Relaxed structures from a DFT study of NH2 adsorbed on Mo(110) precovered with 6.2 Br per nm²

They can include metastable forms and reference structures, such as a clean host or a free molecule. Learned potentials proposed many of the starting structures, and made any amorphous part.

A slab (Br7Mo64), relaxed in rev-vdW-DF2 with the first 32 atoms held:
71
Lattice="10.9074 0 0 -3.6358 10.2836 0 0 0 22.5" pbc="T T F"
Mo 0 0 6
Mo 2.727 0 6
Mo 5.454 0 6
Mo 8.181 0 6
Mo -0.909 2.571 6
Mo 1.818 2.571 6
Mo 4.545 2.571 6
Mo 7.272 2.571 6
Mo -1.818 5.142 6
Mo 0.909 5.142 6
Mo 3.636 5.142 6
Mo 6.363 5.142 6
Mo -2.727 7.713 6
Mo 0 7.713 6
Mo 2.727 7.713 6
Mo 5.454 7.713 6
Mo 0.909 1.285 8.226
Mo 3.636 1.285 8.226
Mo 6.363 1.285 8.226
Mo 9.089 1.285 8.226
Mo 0 3.856 8.226
Mo 2.727 3.856 8.226
Mo 5.454 3.856 8.226
Mo 8.181 3.856 8.226
Mo -0.909 6.427 8.226
Mo 1.818 6.427 8.226
Mo 4.545 6.427 8.226
Mo 7.272 6.427 8.226
Mo -1.818 8.998 8.226
Mo 0.909 8.998 8.226
Mo 3.636 8.998 8.226
Mo 6.363 8.998 8.226
Mo 1.835 2.56 10.418
Mo 7.248 2.579 10.425
Mo 6.364 5.16 10.437
Mo 5.472 7.705 10.447
Mo -0.909 10.272 10.447
Mo 0.002 0.009 10.456
Mo 5.457 0.007 10.494
Mo 8.178 0.007 10.491
Mo 4.545 2.57 10.455
Mo 9.996 2.571 10.485
Mo 0.908 5.138 10.489
Mo 3.632 5.137 10.479
Mo 9.086 5.133 10.455
Mo -2.725 7.715 10.47
Mo -0.017 7.72 10.45
Mo 2.726 7.713 10.472
Mo 5.538 3.815 12.549
Mo 8.967 1.343 12.576
Mo 3.538 1.351 12.565
Mo 0.11 3.799 12.572
Mo 7.281 6.416 12.558
Mo 1.764 6.488 12.577
Mo 3.692 8.928 12.567
Mo -1.832 9.015 12.563
Mo 0.931 1.255 12.659
Mo 2.722 3.891 12.714
Mo 8.16 3.889 12.653
Mo -0.919 6.425 12.729
Mo 4.534 6.428 12.728
Mo 0.923 8.982 12.733
Mo 6.375 9.004 12.729
Mo 6.353 1.26 12.763
Br 10.285 0.612 14.741
Br 4.703 2.503 14.71
Br -1.201 4.533 14.74
Br 2.825 5.642 14.798
Br 6.205 7.2 14.791
Br -0.761 8.226 14.794
Br 2.655 9.689 14.803

A slab (Br7Mo64), relaxed in rev-vdW-DF2 with the first 32 atoms held:
71
Lattice="10.9074 0 0 -3.6358 10.2836 0 0 0 22.5" pbc="T T F"
Mo 0 0 6
Mo 2.727 0 6
Mo 5.454 0 6
Mo 8.181 0 6
Mo -0.909 2.571 6
Mo 1.818 2.571 6
Mo 4.545 2.571 6
Mo 7.272 2.571 6
Mo -1.818 5.142 6
Mo 0.909 5.142 6
Mo 3.636 5.142 6
Mo 6.363 5.142 6
Mo -2.727 7.713 6
Mo 0 7.713 6
Mo 2.727 7.713 6
Mo 5.454 7.713 6
Mo 0.909 1.285 8.226
Mo 3.636 1.285 8.226
Mo 6.363 1.285 8.226
Mo 9.089 1.285 8.226
Mo 0 3.856 8.226
Mo 2.727 3.856 8.226
Mo 5.454 3.856 8.226
Mo 8.181 3.856 8.226
Mo -0.909 6.427 8.226
Mo 1.818 6.427 8.226
Mo 4.545 6.427 8.226
Mo 7.272 6.427 8.226
Mo -1.818 8.998 8.226
Mo 0.909 8.998 8.226
Mo 3.636 8.998 8.226
Mo 6.363 8.998 8.226
Mo 7.258 2.581 10.409
Mo 2.728 0.003 10.475
Mo 5.465 0 10.451
Mo 10.895 0.009 10.453
Mo -0.9 2.564 10.48
Mo 1.833 2.559 10.452
Mo 4.541 2.586 10.471
Mo -1.814 5.131 10.451
Mo 0.911 5.141 10.481
Mo 6.348 5.14 10.471
Mo 3.622 5.152 10.47
Mo -0.015 7.723 10.452
Mo 2.728 7.71 10.481
Mo 5.47 7.703 10.452
Mo 8.179 7.711 10.475
Mo 4.554 10.277 10.48
Mo 9 1.349 12.54
Mo -1.861 9.029 12.547
Mo 3.679 1.275 12.562
Mo 0.064 3.829 12.57
Mo 5.527 3.805 12.562
Mo 7.297 6.39 12.562
Mo 1.761 6.468 12.571
Mo 3.683 8.947 12.57
Mo 0.913 1.292 12.738
Mo 6.324 1.28 12.659
Mo 2.721 3.86 12.742
Mo 8.172 3.894 12.659
Mo -0.913 6.417 12.739
Mo 4.539 6.432 12.742
Mo 0.917 9.005 12.739
Mo 6.357 8.993 12.738
Br 10.123 0.555 14.753
Br 2.591 2.015 14.802
Br -1.208 4.532 14.774
Br 2.872 5.682 14.784
Br 6.236 7.168 14.802
Br -0.74 8.236 14.768
Br 2.595 9.912 14.774

A slab (Br7Mo64), relaxed in rev-vdW-DF2 with the first 32 atoms held:
71
Lattice="10.9074 0 0 -3.6358 10.2836 0 0 0 22.5" pbc="T T F"
Mo 0 0 6
Mo 2.727 0 6
Mo 5.454 0 6
Mo 8.181 0 6
Mo -0.909 2.571 6
Mo 1.818 2.571 6
Mo 4.545 2.571 6
Mo 7.272 2.571 6
Mo -1.818 5.142 6
Mo 0.909 5.142 6
Mo 3.636 5.142 6
Mo 6.363 5.142 6
Mo -2.727 7.713 6
Mo 0 7.713 6
Mo 2.727 7.713 6
Mo 5.454 7.713 6
Mo 0.909 1.285 8.226
Mo 3.636 1.285 8.226
Mo 6.363 1.285 8.226
Mo 9.089 1.285 8.226
Mo 0 3.856 8.226
Mo 2.727 3.856 8.226
Mo 5.454 3.856 8.226
Mo 8.181 3.856 8.226
Mo -0.909 6.427 8.226
Mo 1.818 6.427 8.226
Mo 4.545 6.427 8.226
Mo 7.272 6.427 8.226
Mo -1.818 8.998 8.226
Mo 0.909 8.998 8.226
Mo 3.636 8.998 8.226
Mo 6.363 8.998 8.226
Mo 5.453 0.018 10.431
Mo 4.56 2.56 10.444
Mo 7.254 2.566 10.431
Mo 9.983 2.589 10.424
Mo -2.71 7.701 10.426
Mo 2.705 7.721 10.424
Mo 8.176 0.004 10.454
Mo 1.811 2.57 10.476
Mo -1.818 5.141 10.466
Mo 3.635 5.149 10.476
Mo 6.369 5.143 10.471
Mo 0.892 5.154 10.532
Mo 0 7.713 10.467
Mo 5.458 7.708 10.481
Mo -3.63 10.281 10.481
Mo -0.908 10.278 10.471
Mo 6.354 1.292 12.556
Mo 9.047 1.281 12.63
Mo 0.806 1.384 12.588
Mo 2.806 3.8 12.557
Mo 8.226 3.791 12.554
Mo 4.418 6.492 12.588
Mo 6.451 8.936 12.596
Mo 0.986 8.977 12.554
Mo 3.625 9.039 12.631
Mo 3.623 1.276 12.714
Mo 5.459 3.872 12.715
Mo 7.234 6.441 12.678
Mo -1.045 6.521 12.663
Mo -1.843 9.029 12.678
Mo 0.035 3.84 12.767
Mo 1.844 6.4 12.767
Br -1.637 4.727 14.749
Br 0.448 7.682 14.749
Br 5.146 9.858 14.722
Br 1.925 0.459 14.76
Br 5.291 2.042 14.797
Br 1.833 4.492 14.822
Br 5.663 5.743 14.76

A slab (Br7H2Mo64N), relaxed in rev-vdW-DF2 with the first 32 atoms held:
74
Lattice="10.9074 0 0 -3.6358 10.2836 0 0 0 22.5" pbc="T T F"
Mo 0 0 6
Mo 2.727 0 6
Mo 5.454 0 6
Mo 8.181 0 6
Mo -0.909 2.571 6
Mo 1.818 2.571 6
Mo 4.545 2.571 6
Mo 7.272 2.571 6
Mo -1.818 5.142 6
Mo 0.909 5.142 6
Mo 3.636 5.142 6
Mo 6.363 5.142 6
Mo -2.727 7.713 6
Mo 0 7.713 6
Mo 2.727 7.713 6
Mo 5.454 7.713 6
Mo 0.909 1.285 8.226
Mo 3.636 1.285 8.226
Mo 6.363 1.285 8.226
Mo 9.089 1.285 8.226
Mo 0 3.856 8.226
Mo 2.727 3.856 8.226
Mo 5.454 3.856 8.226
Mo 8.181 3.856 8.226
Mo -0.909 6.427 8.226
Mo 1.818 6.427 8.226
Mo 4.545 6.427 8.226
Mo 7.272 6.427 8.226
Mo -1.818 8.998 8.226
Mo 0.909 8.998 8.226
Mo 3.636 8.998 8.226
Mo 6.363 8.998 8.226
Mo 6.377 5.13 10.446
Mo 0.881 5.159 10.433
Mo -0.013 7.734 10.448
Mo 2.727 7.709 10.448
Mo 5.454 0.005 10.471
Mo 8.165 0.009 10.45
Mo -0.891 2.558 10.455
Mo 1.813 2.573 10.479
Mo 4.535 2.581 10.454
Mo 7.272 2.571 10.467
Mo -1.804 5.146 10.485
Mo 3.647 5.131 10.467
Mo 5.454 7.709 10.478
Mo 8.176 7.715 10.469
Mo -3.633 10.275 10.48
Mo -0.894 10.277 10.452
Mo 0.953 1.246 12.539
Mo 6.316 1.308 12.546
Mo 8.201 3.815 12.535
Mo 2.626 3.924 12.549
Mo -0.893 6.425 12.625
Mo 4.605 6.394 12.569
Mo 1.85 6.491 12.598
Mo 0.922 8.982 12.554
Mo 6.297 9.028 12.565
Mo 3.642 1.287 12.738
Mo 9.107 1.287 12.739
Mo 5.444 3.862 12.727
Mo 7.257 6.415 12.74
Mo -1.805 8.953 12.743
Mo 3.638 9.001 12.737
Mo 0.012 3.907 12.815
N -0.436 5.329 14.407
Br 7.418 0.526 14.78
Br -0.108 2.026 14.796
Br 3.746 3.136 14.762
Br 7.128 4.556 14.811
Br 3.334 7.105 14.775
Br 7.405 8.251 14.786
Br -0.139 9.75 14.805
H -1.221 5.119 15.032
H 0.373 5.567 14.99

A slab (Br7H2Mo64N), relaxed in rev-vdW-DF2 with the first 32 atoms held:
74
Lattice="10.9074 0 0 -3.6358 10.2836 0 0 0 22.5" pbc="T T F"
Mo 0 0 6
Mo 2.727 0 6
Mo 5.454 0 6
Mo 8.181 0 6
Mo -0.909 2.571 6
Mo 1.818 2.571 6
Mo 4.545 2.571 6
Mo 7.272 2.571 6
Mo -1.818 5.142 6
Mo 0.909 5.142 6
Mo 3.636 5.142 6
Mo 6.363 5.142 6
Mo -2.727 7.713 6
Mo 0 7.713 6
Mo 2.727 7.713 6
Mo 5.454 7.713 6
Mo 0.909 1.285 8.226
Mo 3.636 1.285 8.226
Mo 6.363 1.285 8.226
Mo 9.089 1.285 8.226
Mo 0 3.856 8.226
Mo 2.727 3.856 8.226
Mo 5.454 3.856 8.226
Mo 8.181 3.856 8.226
Mo -0.909 6.427 8.226
Mo 1.818 6.427 8.226
Mo 4.545 6.427 8.226
Mo 7.272 6.427 8.226
Mo -1.818 8.998 8.226
Mo 0.909 8.998 8.226
Mo 3.636 8.998 8.226
Mo 6.363 8.998 8.226
Mo 8.165 0.009 10.45
Mo 6.378 5.13 10.446
Mo 0.881 5.16 10.433
Mo -0.013 7.734 10.447
Mo 2.727 7.71 10.448
Mo 5.454 0.005 10.47
Mo -0.892 2.558 10.456
Mo 1.813 2.573 10.479
Mo 4.535 2.581 10.454
Mo 7.272 2.571 10.467
Mo -1.804 5.145 10.485
Mo 3.647 5.131 10.467
Mo 5.454 7.709 10.479
Mo 8.176 7.715 10.47
Mo -3.633 10.275 10.48
Mo -0.893 10.277 10.451
Mo 0.954 1.245 12.54
Mo 6.317 1.308 12.546
Mo 8.2 3.817 12.535
Mo 2.626 3.925 12.55
Mo -0.892 6.423 12.625
Mo 4.605 6.394 12.569
Mo 1.85 6.491 12.598
Mo 0.921 8.983 12.554
Mo 6.296 9.029 12.566
Mo 3.644 1.287 12.738
Mo 9.107 1.286 12.739
Mo 5.444 3.863 12.727
Mo 7.257 6.415 12.739
Mo -1.804 8.954 12.743
Mo 3.638 9.002 12.737
Mo 0.013 3.906 12.815
N -0.436 5.328 14.407
Br 7.419 0.527 14.78
Br -0.107 2.027 14.795
Br 3.747 3.135 14.761
Br 7.128 4.556 14.812
Br 3.334 7.105 14.775
Br 7.407 8.251 14.786
Br -0.138 9.75 14.806
H -1.221 5.115 15.031
H 0.373 5.566 14.989

A slab (Br7Mo64), relaxed in rev-vdW-DF2 with the first 32 atoms held:
71
Lattice="10.9074 0 0 -3.6358 10.2836 0 0 0 22.5" pbc="T T F"
Mo 0 0 6
Mo 2.727 0 6
Mo 5.454 0 6
Mo 8.181 0 6
Mo -0.909 2.571 6
Mo 1.818 2.571 6
Mo 4.545 2.571 6
Mo 7.272 2.571 6
Mo -1.818 5.142 6
Mo 0.909 5.142 6
Mo 3.636 5.142 6
Mo 6.363 5.142 6
Mo -2.727 7.713 6
Mo 0 7.713 6
Mo 2.727 7.713 6
Mo 5.454 7.713 6
Mo 0.909 1.285 8.226
Mo 3.636 1.285 8.226
Mo 6.363 1.285 8.226
Mo 9.089 1.285 8.226
Mo 0 3.856 8.226
Mo 2.727 3.856 8.226
Mo 5.454 3.856 8.226
Mo 8.181 3.856 8.226
Mo -0.909 6.427 8.226
Mo 1.818 6.427 8.226
Mo 4.545 6.427 8.226
Mo 7.272 6.427 8.226
Mo -1.818 8.998 8.226
Mo 0.909 8.998 8.226
Mo 3.636 8.998 8.226
Mo 6.363 8.998 8.226
Mo 0.895 5.152 10.409
Mo 8.166 0.011 10.451
Mo -0.897 2.571 10.451
Mo 1.828 2.565 10.48
Mo 4.533 2.58 10.453
Mo 7.273 2.574 10.475
Mo 3.646 5.135 10.48
Mo 6.378 5.13 10.453
Mo -1.822 5.157 10.471
Mo -0.015 7.712 10.471
Mo 2.731 7.702 10.451
Mo 5.456 7.712 10.481
Mo 8.167 7.723 10.47
Mo -3.634 10.281 10.481
Mo -0.892 10.274 10.452
Mo 1.816 10.281 10.475
Mo 6.32 1.316 12.546
Mo 2.638 3.92 12.54
Mo 0.957 1.234 12.569
Mo 8.223 3.846 12.562
Mo -0.836 6.376 12.561
Mo 4.61 6.399 12.571
Mo 0.932 8.963 12.562
Mo 6.304 9.039 12.571
Mo 3.633 1.281 12.738
Mo 9.097 1.292 12.739
Mo -0.038 3.852 12.66
Mo 5.457 3.862 12.738
Mo 7.266 6.432 12.742
Mo 1.81 6.466 12.66
Mo -1.823 9.001 12.743
Mo 3.633 8.989 12.738
Br 7.441 0.524 14.769
Br -0.13 2.2 14.773
Br 3.76 3.127 14.753
Br 7.139 4.587 14.802
Br 3.338 7.104 14.774
Br 7.415 8.255 14.784
Br -0.127 9.739 14.803
